Relaxed point defects in K2CdGeSe4 (I-42m)

Each is one defect in a periodic cell, named by the atoms that it adds and removes. Nearby atoms may have rearranged, and its site needn't be the most stable one. Unless it was free, the lattice is the bulk crystal's, which may come from another functional.

Se in place of one K atom (Cd6Ge6K11Se25, charge +3), relaxed in r2SCAN+rVV10:
48
Lattice="7.9508 -7.9508 0 3.9754 -3.9754 10.2009 -3.9754 -11.9263 3.4003" pbc="T T T"
Se 2.831 -2.849 1.471
Se 6.375 -9.278 1.999
Se 1.141 -6.703 1.977
Ge 7.682 -7.872 3.345
Se 4.076 -17.258 3.439
Cd 4.004 -12.061 3.44
K 0.094 -12.024 3.405
K 7.918 -11.877 3.401
K 3.796 -7.957 3.485
Ge -0.176 -7.938 3.514
Se 1.581 -17.239 4.73
Se 6.511 -14.526 4.932
Se 1.184 -9.279 4.89
Se 5.147 -18.613 5.089
Se 5.262 -10.535 5.306
Se 2.598 -13.206 5.385
Se 2.697 -5.026 5.451
K 4.053 -15.789 6.686
Cd 7.906 -15.843 6.804
K 7.845 -11.872 6.785
K 0.093 -11.789 6.848
Ge 3.946 -11.848 6.79
K 4.005 -7.886 6.807
Cd 0.227 -15.781 6.859
Se 5.295 -20.99 7.994
Se 2.565 -18.418 8.256
Se 5.265 -13.194 8.27
Se 2.669 -10.507 8.312
Se 6.832 -9.235 8.581
Se 9.263 -14.426 8.706
Se 6.686 -17.123 8.759
Se 1.484 -14.393 8.768
Cd 3.314 -4.971 9.824
Cd 4.12 -19.703 10.084
Cd 3.962 -11.883 10.148
Ge 0.28 -15.805 10.192
K 4.098 -15.841 10.167
K 4.178 -8.224 10.184
K 8.042 -19.668 10.329
Ge 7.977 -15.785 10.269
K 7.696 -11.889 10.274
Se 9.389 -17.069 11.638
Se 1.458 -17.193 11.696
Se 6.816 -22.459 11.844
Se 6.623 -14.559 11.782
Se 5.502 -18.508 12.051
Se 2.406 -13.309 12.284
Ge 4.191 -19.865 13.455

Se in place of one K atom (Cd6Ge6K11Se25, charge -1), relaxed in r2SCAN+rVV10:
48
Lattice="7.9508 -7.9508 0 3.9754 -3.9754 10.2009 -3.9754 -11.9263 3.4003" pbc="T T T"
Ge 3.981 -3.997 0.027
Se 5.275 -5.353 1.46
Se 2.645 -2.694 1.514
Se 1.462 -6.667 1.788
Se 6.649 -9.255 1.878
Ge 0.192 -8.081 3.196
K 0.031 -3.975 3.243
Cd 3.986 -12.403 3.345
K 4.03 -8.034 3.343
Cd 4.02 -19.706 3.429
Ge 7.941 -7.974 3.416
Cd 3.981 -4.035 3.416
K -0.085 -11.949 3.482
Se 4.639 -15.02 3.969
Se 6.807 -14.647 4.699
Se 1.398 -9.334 4.804
Se 9.188 -9.353 4.894
Se 6.619 -6.684 4.934
Se 5.196 -10.735 5.153
Se 2.576 -5.341 5.307
Se 5.331 -18.533 5.428
Se 2.209 -13.074 5.475
K 3.677 -15.932 6.746
Ge 3.81 -11.9 6.714
K 7.828 -11.863 6.74
Cd -0.028 -8.208 6.749
K 4.027 -7.988 6.709
Ge 3.859 -3.983 6.816
K -0.114 -11.893 7.181
Se 5.201 -13.315 8.074
Se 10.489 -10.661 8.316
Se 2.721 -10.512 8.325
Se 9.167 -14.512 8.467
Se 6.617 -9.279 8.727
Se 6.605 -17.248 8.767
Se 1.197 -14.548 8.781
K 4.041 -7.715 10.017
Ge 8.018 -15.835 10.093
Cd 4.059 -11.977 10.087
K 3.987 -15.886 10.171
K 7.951 -12.003 10.154
Cd 4.045 -19.877 10.252
K 8.031 -19.838 10.874
Se 9.541 -17.055 11.351
Se 1.288 -17.17 11.657
Se 6.714 -14.699 11.725
Se 2.774 -13.346 12.019
Se 5.282 -18.519 12.187

Se in place of one K atom (Cd6Ge6K11Se25, charge -3), loosely relaxed in r2SCAN+rVV10:
48
Lattice="7.9508 -7.9508 0 3.9754 -3.9754 10.2009 -3.9754 -11.9263 3.4003" pbc="T T T"
Se 6.687 -9.217 1.889
Se 1.367 -6.623 1.866
Se 5.622 -5.658 2.446
Cd 3.919 -12.103 3.295
Ge 0.007 -7.949 3.322
Cd 3.95 -19.471 3.395
Ge 0.119 -15.83 3.381
K -0.139 -11.939 3.43
K 3.95 -8.172 3.432
K 0.078 -3.929 3.359
Se 2.505 -17.052 3.708
Se 6.673 -14.55 4.789
Se 1.28 -9.309 4.809
Se 9.238 -9.334 5.01
Se -1.467 -14.338 5.119
Se 6.648 -6.759 5.066
Se 5.234 -10.653 5.197
Se 2.69 -5.459 5.178
Se 2.518 -13.198 5.274
Se 5.449 -18.583 5.524
K 4.112 -15.811 6.39
Ge 3.948 -4.05 6.631
Cd -0.032 -15.769 6.695
K 7.829 -11.974 6.717
Ge 3.899 -11.91 6.722
Cd 0.052 -7.906 6.733
K 4.073 -7.968 6.826
Ge 4.021 -19.906 6.886
K -0.023 -12.002 7.021
Cd 7.964 -8.042 6.954
Se 10.448 -10.741 7.92
Se 5.231 -13.283 8.15
Se 2.667 -10.586 8.277
Se 6.71 -17.176 8.653
Se 1.335 -14.523 8.728
Se 9.295 -14.459 8.655
Se 6.493 -9.369 8.676
K 3.95 -15.933 10.046
Ge 8.007 -15.821 10.122
Cd 4.051 -11.936 10.144
K 4.108 -7.713 10.192
K 8.193 -11.657 10.272
K 7.86 -19.833 10.707
Se 9.401 -17.108 11.548
Se 6.67 -14.532 11.608
Se 1.261 -17.103 11.702
Se 5.218 -18.26 11.917
Se 2.659 -13.24 12.059

Se in place of one K atom (Cd6Ge6K11Se25, charge +2, atomic moments summing to 0.6 μB), loosely relaxed in r2SCAN+rVV10:
48
Lattice="7.9508 -7.9508 0 3.9754 -3.9754 10.2009 -3.9754 -11.9263 3.4003" pbc="T T T"
Se 2.839 -2.841 1.46
Se 6.552 -9.234 1.97
Se 1.152 -6.698 1.971
K 0.005 -11.998 3.431
K 7.975 -11.87 3.398
K 3.876 -8.003 3.442
Ge 7.839 -7.883 3.408
Se 4.151 -17.502 3.521
Cd 4.016 -12.028 3.454
Ge -0.15 -7.925 3.536
Se 1.572 -17.305 4.698
Se 1.218 -9.272 4.907
Se 6.562 -14.492 4.96
Se 5.275 -10.53 5.338
Se 2.697 -5.201 5.25
Se 5.343 -18.433 5.422
Se 2.573 -13.139 5.371
K 3.985 -15.723 6.609
Cd 0.25 -15.894 6.778
Cd 7.928 -15.834 6.828
K 7.883 -11.918 6.76
Ge 3.93 -11.826 6.812
K 3.971 -7.883 6.788
K 0.087 -11.833 6.922
Se 5.335 -21.071 8.148
Se 2.607 -18.46 8.266
Se 5.241 -13.197 8.274
Se 2.663 -10.491 8.348
Se 6.776 -9.256 8.616
Se 1.428 -14.441 8.685
Se 9.285 -14.421 8.743
Se 6.705 -17.124 8.78
Cd 11.22 -12.635 9.759
Cd 4.078 -19.739 10.136
K 4.042 -15.864 10.141
Ge 0.115 -15.826 10.059
Cd 3.935 -11.899 10.181
K 7.673 -11.905 10.247
K 4.146 -8.089 10.175
Ge 7.992 -15.783 10.286
K 8.037 -19.68 10.45
Se 6.621 -22.44 11.484
Se 1.348 -17.141 11.614
Se 9.405 -17.054 11.67
Se 6.615 -14.565 11.782
Se 5.434 -18.469 12.062
Se 2.448 -13.321 12.312
Ge 4.178 -19.884 13.454

Se in place of one K atom (Cd6Ge6K11Se25, charge -2, atomic moments summing to 0.6 μB), relaxed in r2SCAN+rVV10:
48
Lattice="7.9508 -7.9508 0 3.9754 -3.9754 10.2009 -3.9754 -11.9263 3.4003" pbc="T T T"
Se 2.611 -2.622 1.74
Se 6.674 -9.33 1.882
Se 1.391 -6.63 1.924
Se 5.591 -5.637 2.139
Cd 3.974 -12.083 3.389
K 0.049 -11.963 3.398
Cd -3.853 -11.939 3.402
K 3.977 -8.133 3.428
Ge 0.035 -7.963 3.384
Ge 7.994 -8.013 3.378
K 0.031 -4.004 3.385
Se 1.827 -16.179 3.598
Se 6.702 -14.567 4.854
Se 9.285 -9.361 4.86
Se 1.334 -9.311 4.859
Se 6.649 -6.711 4.861
Se 5.42 -18.644 5.347
Se 5.29 -10.624 5.258
Se 2.641 -5.394 5.34
Se 2.594 -13.209 5.382
K 4.134 -15.88 6.392
Cd 7.919 -8.082 6.735
Cd 0.045 -15.941 6.832
Ge 3.951 -11.872 6.797
K 7.955 -11.924 6.793
K 4.01 -7.988 6.803
Cd 0.102 -7.9 6.786
Ge 3.942 -4.05 6.818
K 0.015 -11.943 6.987
Se 5.307 -13.246 8.201
Se 10.601 -10.72 8.329
Se 2.686 -10.583 8.362
Se 6.525 -9.339 8.618
Se 6.716 -17.181 8.658
Se 9.315 -14.48 8.731
Se 1.229 -14.515 8.822
K 3.945 -15.789 9.981
Ge 7.998 -15.853 10.174
Cd 4.056 -11.972 10.212
K 4.048 -7.9 10.201
K 8.081 -11.717 10.27
K 7.906 -19.894 10.723
Se 5.238 -18.219 11.552
Se 1.402 -17.276 11.648
Se 9.357 -17.162 11.617
Se 6.681 -14.565 11.68
Se 2.688 -13.265 12.13
Ge 3.637 -19.334 13.182

Se in place of one Cd atom (Cd5Ge6K12Se25, charge +2), relaxed in r2SCAN+rVV10:
48
Lattice="7.9508 -7.9508 0 3.9754 -3.9754 10.2009 -3.9754 -11.9263 3.4003" pbc="T T T"
Se 5.414 -5.416 1.266
Se 2.781 -2.782 1.496
Se 6.746 -9.274 1.756
Se 1.316 -6.676 1.993
K 3.99 -15.662 3.375
K 0.117 -11.988 3.438
K 3.984 -8.059 3.401
Ge 7.99 -8.007 3.385
K 0.038 -4.055 3.429
Cd 4.006 -11.928 3.484
Ge -0.016 -7.992 3.473
Se 6.657 -6.656 4.783
Se 1.307 -9.316 4.938
Se 6.65 -14.621 4.975
Se 5.247 -18.697 5.109
Se 2.692 -5.356 5.276
Se 2.663 -13.269 5.383
Se 5.322 -10.575 5.385
Cd 0.168 -16.054 6.73
Ge 3.855 -3.858 6.656
K 4.088 -15.94 6.777
K 7.875 -12.067 6.79
K 0.066 -11.938 6.82
Ge 3.984 -11.929 6.851
Cd 0.077 -7.954 6.895
K 3.93 -7.956 6.851
Se 5.358 -21.248 8.209
Se 5.265 -13.29 8.316
Se 2.689 -10.611 8.354
Se 6.612 -9.253 8.619
Se 4.928 -4.946 8.593
Se 1.383 -14.619 8.687
Se 6.641 -17.204 8.784
Se 9.305 -14.509 8.828
Cd 4.028 -19.925 10.116
Se 11.503 -11.56 10.124
K 3.982 -15.88 10.247
K 7.7 -11.929 10.185
K 0.155 -11.822 10.189
K 4.044 -8.075 10.235
Ge 7.957 -15.859 10.27
Cd 3.958 -11.999 10.281
Se 6.448 -22.332 11.38
Se 9.327 -17.148 11.721
Se 6.626 -14.589 11.776
Se 5.287 -18.533 12.021
Se 2.597 -13.295 12.225
Ge 4.02 -19.919 13.486

Se in place of one Cd atom (Cd5Ge6K12Se25, charge +1, atomic moments summing to 0.6 μB), loosely relaxed in r2SCAN+rVV10:
48
Lattice="7.9508 -7.9508 0 3.9754 -3.9754 10.2009 -3.9754 -11.9263 3.4003" pbc="T T T"
Se 2.778 -2.778 1.526
Se 6.737 -9.303 1.942
Se 1.362 -6.642 1.969
Cd 4.143 -4.143 3.33
K 4.028 -15.759 3.37
K 4.034 -8.071 3.395
Ge 0.027 -7.977 3.431
Ge 8.002 -8.017 3.443
K 0.052 -4.013 3.431
K 0.004 -11.957 3.459
Cd 4.008 -11.95 3.452
Se 1.454 -17.353 4.665
Se 6.669 -14.633 4.938
Se 1.349 -9.312 4.889
Se 6.647 -6.652 4.877
Se 5.308 -18.694 5.322
Se 2.698 -5.373 5.256
Se 2.658 -13.288 5.36
Se 5.309 -10.604 5.368
Ge 3.866 -3.869 6.627
K 4.095 -15.981 6.782
K 7.851 -12.105 6.764
K 0.037 -11.964 6.827
Ge 3.974 -11.946 6.832
Cd 7.973 -7.974 6.784
K 3.974 -7.947 6.846
Cd 0.063 -8.022 6.854
Se 10.352 -10.37 7.85
Se 5.262 -13.3 8.302
Se 2.694 -10.606 8.33
Se 5.366 -21.26 8.359
Se 1.389 -14.621 8.655
Se 6.59 -9.263 8.689
Se 6.623 -17.235 8.769
Se 9.284 -14.556 8.763
Ge 7.993 -7.992 10.125
K 3.958 -15.901 10.247
Ge 7.953 -15.888 10.233
K 7.812 -11.978 10.181
K 0.167 -11.833 10.163
Cd 4.004 -11.951 10.256
K 4.009 -7.935 10.254
Se 9.32 -17.181 11.691
Se 6.626 -14.614 11.745
Se 0.896 -16.786 12
Se 5.285 -18.514 12.086
Se 2.645 -13.266 12.169
Se 7.405 -23.269 13.356

Se in place of one Ge atom (Cd6Ge5K12Se25, charge +2), loosely relaxed in r2SCAN+rVV10:
48
Lattice="7.9508 -7.9508 0 3.9754 -3.9754 10.2009 -3.9754 -11.9263 3.4003" pbc="T T T"
Se 6.477 -9.55 1.069
Se 2.715 -2.731 1.415
Se 1.337 -6.645 1.946
K 7.944 -11.79 3.316
Cd 4.045 -4.05 3.289
Cd 3.688 -19.395 3.441
K 0.031 -12.019 3.373
Ge 0.001 -7.953 3.391
K 4.149 -7.976 3.42
K 4.035 -15.726 3.472
Cd 4.073 -11.951 3.533
Se 1.452 -17.339 4.809
Se 1.298 -9.342 4.831
Se 6.703 -14.556 4.928
Se 2.563 -5.281 5.15
Se 5.336 -18.558 5.306
Se 2.686 -13.268 5.375
Se 5.332 -10.541 5.427
Ge 3.945 -3.969 6.543
Cd 7.592 -16.322 6.624
Se 3.889 -19.769 6.797
K 0.04 -12.043 6.774
K 7.941 -12.02 6.812
Ge 3.983 -11.921 6.85
K 3.641 -8.007 6.788
K 3.87 -15.976 6.91
Se 5.402 -5.453 7.747
Se 5.253 -21.056 8.218
Se 5.305 -13.274 8.29
Se 2.627 -10.652 8.347
Se 1.309 -14.522 8.576
Se 6.734 -9.328 8.677
Se 6.703 -17.146 8.866
Se 2.389 -18.228 9.041
Se 9.472 -14.399 9.192
K 4.15 -8.207 10.149
K 4.065 -15.657 10.247
Cd 3.976 -11.97 10.242
K 0.102 -11.893 10.235
K 7.694 -11.903 10.249
Cd 4.076 -19.846 10.266
Ge 8 -15.87 10.413
Se 6.653 -22.545 11.461
Se 9.35 -17.231 11.774
Se 6.658 -14.593 11.87
Se 5.412 -18.558 12.164
Se 2.588 -13.271 12.191
Ge 4.072 -19.942 13.558

Se in place of one Ge atom (Cd6Ge5K12Se25, charge +3, atomic moments summing to 0.6 μB), loosely relaxed in r2SCAN+rVV10:
48
Lattice="7.9508 -7.9508 0 3.9754 -3.9754 10.2009 -3.9754 -11.9263 3.4003" pbc="T T T"
Se 6.488 -9.583 1.008
Se 2.747 -2.759 1.39
Se 1.327 -6.657 1.974
K 7.932 -11.804 3.331
Cd 4.037 -4.038 3.292
K 4.042 -15.669 3.448
K 0.083 -12.055 3.366
Ge 0.003 -7.969 3.424
K 4.131 -8.029 3.419
Cd 3.333 -19.199 3.525
Cd 4.097 -11.949 3.556
Se 1.472 -17.357 4.799
Se 1.313 -9.357 4.851
Se 6.702 -14.57 4.957
Se 5.38 -18.561 5.141
Se 2.563 -5.273 5.149
Se 2.704 -13.275 5.388
Se 5.351 -10.542 5.448
Se 6.274 -6.317 5.673
Ge 3.945 -3.952 6.533
Cd 7.647 -16.3 6.656
Se 4.029 -19.54 6.816
K 7.933 -12.069 6.839
K 0.105 -11.994 6.755
K 3.607 -8.03 6.804
Cd 7.973 -7.982 6.837
K 3.929 -15.943 6.887
Ge 4.003 -11.929 6.87
Se 5.406 -5.46 7.744
Se 5.295 -20.957 8.143
Se 5.304 -13.283 8.322
Se 2.652 -10.666 8.374
Se 1.335 -14.535 8.56
Se 6.733 -9.376 8.674
Se 6.706 -17.16 8.867
Se 9.444 -14.408 9.205
K 4.067 -15.661 10.242
K 0.167 -11.888 10.228
K 4.161 -8.237 10.159
Cd 3.968 -11.996 10.282
K 7.632 -11.943 10.278
Ge 7.983 -15.895 10.44
Se 6.627 -22.489 11.371
Se 9.368 -17.225 11.786
Se 6.643 -14.622 11.896
Se 5.4 -18.613 12.084
Se 2.582 -13.299 12.248
Ge 4.08 -19.973 13.526

Se in place of one Ge atom (Cd6Ge5K12Se25, charge +1, atomic moments summing to 0.6 μB), loosely relaxed in r2SCAN+rVV10:
48
Lattice="7.9508 -7.9508 0 3.9754 -3.9754 10.2009 -3.9754 -11.9263 3.4003" pbc="T T T"
Se 6.395 -9.501 1.129
Se 5.327 -5.33 1.445
Se 2.649 -2.66 1.494
Se 1.344 -6.596 1.915
K 7.912 -11.802 3.349
Ge 0.013 -15.896 3.417
K 3.985 -15.872 3.409
K 0.004 -11.946 3.396
K 4.134 -7.983 3.364
Ge 0.021 -7.926 3.352
Cd 3.984 -4.037 3.368
Cd 4.02 -11.954 3.495
Se 1.362 -9.279 4.796
Se 6.671 -14.552 4.872
Se 9.295 -9.297 4.993
Se 5.406 -18.434 5.17
Se 2.607 -5.303 5.274
Se 2.643 -13.248 5.36
Se 5.319 -10.555 5.384
Cd 7.494 -16.422 6.506
K 3.858 -15.918 6.819
K -0.02 -12.054 6.808
K 7.96 -11.992 6.821
Ge 3.97 -11.913 6.823
K 3.836 -7.943 6.815
Se 4.011 -19.773 6.93
Se 5.297 -13.268 8.261
Se 2.631 -10.617 8.312
Se 2.614 -18.484 8.525
Se 1.319 -14.554 8.646
Se 6.646 -9.257 8.715
Se 6.697 -17.151 8.825
Se 9.468 -14.367 9.228
Ge -0.009 -15.89 10.105
K 3.991 -15.798 10.215
K 0.066 -11.923 10.219
Cd 3.991 -11.948 10.203
K 7.736 -11.83 10.217
K 4.091 -8.138 10.199
Cd 4.058 -19.844 10.317
Ge 7.983 -15.871 10.382
Se 1.351 -17.235 11.521
Se 6.639 -22.518 11.593
Se 9.3 -17.256 11.757
Se 6.613 -14.595 11.814
Se 2.64 -13.243 12.123
Se 5.349 -18.507 12.204
Cd 0.135 -15.813 13.476

K in place of one Se atom (Cd6Ge6K13Se23, charge +1), relaxed in r2SCAN+rVV10:
48
Lattice="7.9508 -7.9508 0 3.9754 -3.9754 10.2009 -3.9754 -11.9263 3.4003" pbc="T T T"
Se 1.35 -6.583 1.988
Se 6.68 -9.215 2.1
K 3.906 -15.52 3.338
K 0.345 -12.022 3.344
Ge 0.045 -15.857 3.409
Cd 4.14 -11.8 3.437
Ge 0 -7.931 3.4
K 8.005 -11.857 3.487
K 4.042 -7.897 3.482
K -2.863 -10.818 3.972
Se 1.275 -9.33 4.846
Se 1.413 -17.178 4.864
Se 6.593 -14.651 4.924
Se -1.243 -14.521 4.927
Se 6.6 -6.611 5.006
Se 2.711 -13.177 5.333
Se 5.364 -10.516 5.396
Se 2.652 -5.278 5.37
Cd 0.061 -15.922 6.845
Ge 4.019 -11.867 6.828
Cd -0.044 -8.082 6.78
Cd 7.898 -8.04 6.795
Ge 4.236 -19.578 6.86
K 3.908 -15.896 6.878
K 0.03 -12.004 6.886
K 7.986 -11.859 6.854
K 4.014 -7.917 6.851
Se 5.33 -21.202 8.35
Se 5.327 -13.24 8.265
Se 2.675 -10.58 8.322
Se 5.262 -5.286 8.358
Se 9.191 -14.603 8.683
Se 6.611 -17.226 8.758
Se 1.35 -14.545 8.779
Se 6.628 -9.27 8.816
Cd 10.95 -12.913 9.783
K 7.894 -19.911 10.22
Ge 0.016 -15.872 10.233
K 3.936 -15.947 10.223
Cd 4.069 -11.886 10.192
Ge 7.915 -15.903 10.255
K 7.789 -11.872 10.31
K 4.051 -8.096 10.307
Se 9.294 -17.194 11.665
Se 6.641 -14.568 11.731
Se 6.661 -22.553 11.801
Se 5.289 -18.559 12.046
Se 2.682 -13.2 12.075

K in place of one Se atom (Cd6Ge6K13Se23, charge +3), relaxed in r2SCAN+rVV10:
48
Lattice="7.9508 -7.9508 0 3.9754 -3.9754 10.2009 -3.9754 -11.9263 3.4003" pbc="T T T"
Se 1.284 -6.656 1.937
Se 6.456 -9.439 1.962
K 3.982 -15.543 3.326
K 0.287 -11.946 3.324
Cd 4.141 -11.797 3.29
Ge 0.104 -15.801 3.397
Ge -0.031 -7.971 3.423
K 3.838 -7.835 3.423
K 0.111 -4.121 3.439
Ge 7.157 -8.727 4.085
K 4.947 -18.834 4.608
Se 9.274 -9.289 4.842
Se 1.45 -17.131 4.869
Se 6.608 -14.642 4.949
Se -1.215 -14.491 4.917
Se 1.291 -9.33 4.868
Se 6.57 -6.647 4.909
Se 5.487 -10.452 5.151
Se 2.844 -13.027 5.306
Se 2.694 -5.241 5.377
Cd 0.057 -15.905 6.827
K 8.047 -11.826 6.837
Cd 0.014 -8.037 6.777
K 4.04 -7.881 6.828
K 3.923 -15.725 6.873
K 0.175 -11.98 6.873
Ge 4.08 -11.798 6.893
Se 5.399 -13.151 8.272
Se 2.748 -10.515 8.339
Se 6.609 -17.222 8.695
Se 9.217 -14.552 8.693
Se 1.383 -14.503 8.738
Se 6.728 -9.179 8.722
Cd 11.038 -12.856 9.642
K 7.971 -19.862 10.23
K 3.986 -15.874 10.227
Ge 7.914 -15.899 10.201
Ge 0.071 -15.823 10.218
Cd 3.955 -12.008 10.248
Cd 4.125 -19.773 10.253
K 7.788 -11.801 10.266
K 4.127 -8.113 10.265
Se 9.317 -17.2 11.582
Se 1.369 -17.17 11.724
Se 6.627 -14.552 11.655
Se 6.718 -22.489 11.79
Se 5.395 -18.447 12.096
Se 2.583 -13.292 12.213

K in place of one Se atom (Cd6Ge6K13Se23, charge +2, atomic moments summing to 0.6 μB), relaxed in r2SCAN+rVV10:
48
Lattice="7.9508 -7.9508 0 3.9754 -3.9754 10.2009 -3.9754 -11.9263 3.4003" pbc="T T T"
Se 6.625 -9.267 2.039
Se 1.332 -6.599 1.991
K 3.926 -15.509 3.339
K 0.365 -12.015 3.342
Ge 0.061 -15.841 3.393
Ge -0.009 -7.941 3.419
K 7.992 -11.926 3.482
Cd 4.137 -11.803 3.46
K 3.974 -7.899 3.476
K -2.873 -10.846 4.059
Se 1.421 -17.169 4.854
Se 6.593 -14.657 4.948
Se -1.243 -14.505 4.904
Se 1.269 -9.334 4.869
Se 6.597 -6.603 4.982
Se 2.729 -13.166 5.343
Se 2.661 -5.264 5.346
Se 5.378 -10.499 5.407
Cd 0.056 -15.907 6.815
Ge 4.033 -11.852 6.844
Cd -0.058 -8.097 6.799
Cd 7.957 -8.008 6.821
K 3.905 -15.822 6.884
K 0.114 -11.997 6.883
K 7.978 -11.909 6.853
K 3.953 -7.925 6.851
Ge 3.973 -19.841 6.954
Se 5.358 -21.202 8.304
Se 5.333 -13.224 8.284
Se 2.691 -10.573 8.343
Se 9.183 -14.597 8.692
Se 6.602 -17.23 8.788
Se 1.358 -14.534 8.752
Se 6.654 -9.244 8.77
Cd 10.96 -12.91 9.677
Ge 0.029 -15.858 10.201
K 3.967 -15.863 10.242
K 0.029 -11.923 10.236
Cd 4.041 -11.914 10.217
Ge 7.92 -15.896 10.274
K 7.768 -11.84 10.289
K 4.078 -8.12 10.284
Se 1.313 -17.208 11.713
Se 9.318 -17.163 11.682
Se 6.669 -14.544 11.748
Se 6.668 -22.532 11.765
Se 5.32 -18.535 12.039
Se 2.656 -13.218 12.117

K in place of one Cd atom (Cd5Ge6K13Se24, charge -1), relaxed in r2SCAN+rVV10:
48
Lattice="7.9508 -7.9508 0 3.9754 -3.9754 10.2009 -3.9754 -11.9263 3.4003" pbc="T T T"
Ge 3.963 -3.968 0.002
Se 5.306 -5.312 1.44
Se 2.646 -2.652 1.496
Se 1.308 -6.629 1.901
Se 6.521 -9.385 2.217
K 3.97 -19.866 3.414
K 3.974 -15.939 3.399
K -0.067 -11.925 3.403
Cd 4.029 -11.926 3.403
Ge -0.018 -7.958 3.38
K 3.975 -7.885 3.429
K 0.056 -3.992 3.432
Se 1.319 -9.29 4.826
Se 6.625 -14.608 4.887
Se 9.288 -9.287 4.926
Se 6.646 -6.646 4.965
Se 2.628 -5.318 5.247
Se 2.641 -13.245 5.299
Se 5.288 -10.6 5.343
Se 5.412 -18.438 5.616
Ge 3.971 -3.971 6.732
Cd 0.026 -15.922 6.791
K 3.9 -15.904 6.832
K 0.01 -11.986 6.833
K 7.936 -11.951 6.759
Ge 3.96 -11.927 6.8
Cd 0.007 -8.008 6.796
K 3.953 -7.969 6.766
Cd 7.982 -7.99 6.832
Ge 3.983 -19.88 6.853
Se 10.513 -10.517 7.994
Se 5.382 -5.381 7.974
Se 5.3 -13.265 8.25
Se 2.655 -10.61 8.309
Se 6.637 -17.205 8.742
Se 1.342 -14.552 8.65
Se 9.284 -14.556 8.7
Se 6.598 -9.282 8.761
K 3.997 -15.877 10.17
Ge 7.965 -15.881 10.204
Cd 3.996 -11.963 10.194
K 0.019 -11.909 10.165
K 8.002 -11.942 10.197
K 3.963 -7.874 10.199
Se 9.3 -17.218 11.656
Se 6.651 -14.57 11.708
Se 2.62 -13.265 12.11
Se 5.298 -18.528 12.157

Cd in place of one Se atom (Cd7Ge6K12Se23, charge +2), loosely relaxed in r2SCAN+rVV10:
48
Lattice="7.9508 -7.9508 0 3.9754 -3.9754 10.2009 -3.9754 -11.9263 3.4003" pbc="T T T"
Se 6.548 -9.366 2.013
Se 1.152 -6.78 2.068
Se -1.624 -9.501 2.424
K 3.864 -15.448 3.373
K 0.316 -12.054 3.368
Cd 4.123 -11.795 3.463
K 3.955 -7.91 3.466
K 0.049 -3.987 3.481
Ge -0.136 -8.062 3.615
Cd 5.024 -18.64 4.398
Se 1.411 -17.176 4.794
Se -1.245 -14.568 4.854
Se 1.289 -9.347 4.989
Se 6.597 -14.61 5.071
Se 2.683 -5.244 5.316
Se 2.712 -13.158 5.351
Se 5.38 -10.503 5.407
Ge 4.026 -19.781 6.602
Cd 7.938 -7.998 6.649
Cd 0.1 -15.887 6.78
K 3.96 -15.834 6.836
K 0.085 -11.932 6.823
Ge 4.03 -11.857 6.829
K 8.028 -11.885 6.848
K 3.97 -7.903 6.831
Cd 7.957 -15.979 6.909
Se 5.372 -21.099 8.081
Se 2.709 -18.516 8.14
Se 5.344 -13.234 8.277
Se 2.675 -10.593 8.351
Se 1.381 -14.509 8.723
Se 6.651 -9.273 8.676
Se 6.628 -17.202 8.834
Se 9.265 -14.553 8.769
Cd 11.157 -12.803 9.778
Cd 4.185 -11.792 10.123
Ge 0.067 -15.853 10.17
K 3.964 -15.852 10.227
K 0.025 -11.933 10.233
Ge 7.946 -15.872 10.307
K 7.834 -11.855 10.28
K 4.077 -8.117 10.276
Se 1.356 -17.221 11.653
Se 9.325 -17.174 11.712
Se 6.72 -22.529 11.762
Se 6.646 -14.535 11.767
Se 5.28 -18.554 11.944
Ge 4.025 -19.846 13.507

Cd in place of one Se atom (Cd7Ge6K12Se23, charge +4), relaxed in r2SCAN+rVV10:
48
Lattice="7.9508 -7.9508 0 3.9754 -3.9754 10.2009 -3.9754 -11.9263 3.4003" pbc="T T T"
Se 6.83 -8.877 1.727
Se 1.04 -6.877 2.127
Se -1.855 -9.524 2.586
K 0.123 -12.03 3.411
K 4.009 -15.128 3.482
K 7.956 -11.976 3.455
Cd 4.034 -11.707 3.548
K 3.904 -7.927 3.46
Cd 3.808 -18.377 3.738
Ge -0.262 -8.108 3.708
Ge 7.791 -8.149 3.691
Se 1.583 -17.17 4.777
Se -1.201 -14.665 4.819
Se 1.242 -9.392 4.996
Se 6.635 -14.577 5.205
Se 2.741 -5.271 5.18
Se 2.663 -13.093 5.413
Se 5.396 -10.468 5.444
Cd 0.138 -15.814 6.742
K 7.987 -12.002 6.803
K 3.84 -7.98 6.81
K 4.04 -15.852 6.866
K 0.082 -11.85 6.873
Ge 4.029 -11.835 6.869
Cd 0.006 -8.137 6.955
Se 10.675 -10.763 8.109
Se 5.453 -21.217 8.162
Se 5.358 -13.221 8.283
Se 2.696 -18.562 8.356
Se 2.691 -10.58 8.405
Se 1.466 -14.473 8.631
Se 6.803 -9.288 8.668
Se 9.168 -14.52 8.798
Se 6.654 -17.217 8.943
Cd 3.369 -5.228 9.298
Ge 0.204 -15.93 9.97
Cd 4.177 -19.913 10.208
Cd 4.15 -11.875 10.161
K 4.073 -15.66 10.273
K 7.827 -11.849 10.274
K 4.201 -8.32 10.284
Ge 7.93 -15.836 10.408
K 0.232 -11.899 10.369
Se 1.562 -17.341 11.352
Se 9.4 -17 11.796
Se 6.641 -14.46 11.829
Se 5.409 -18.471 12.006
Ge 4.144 -19.831 13.479
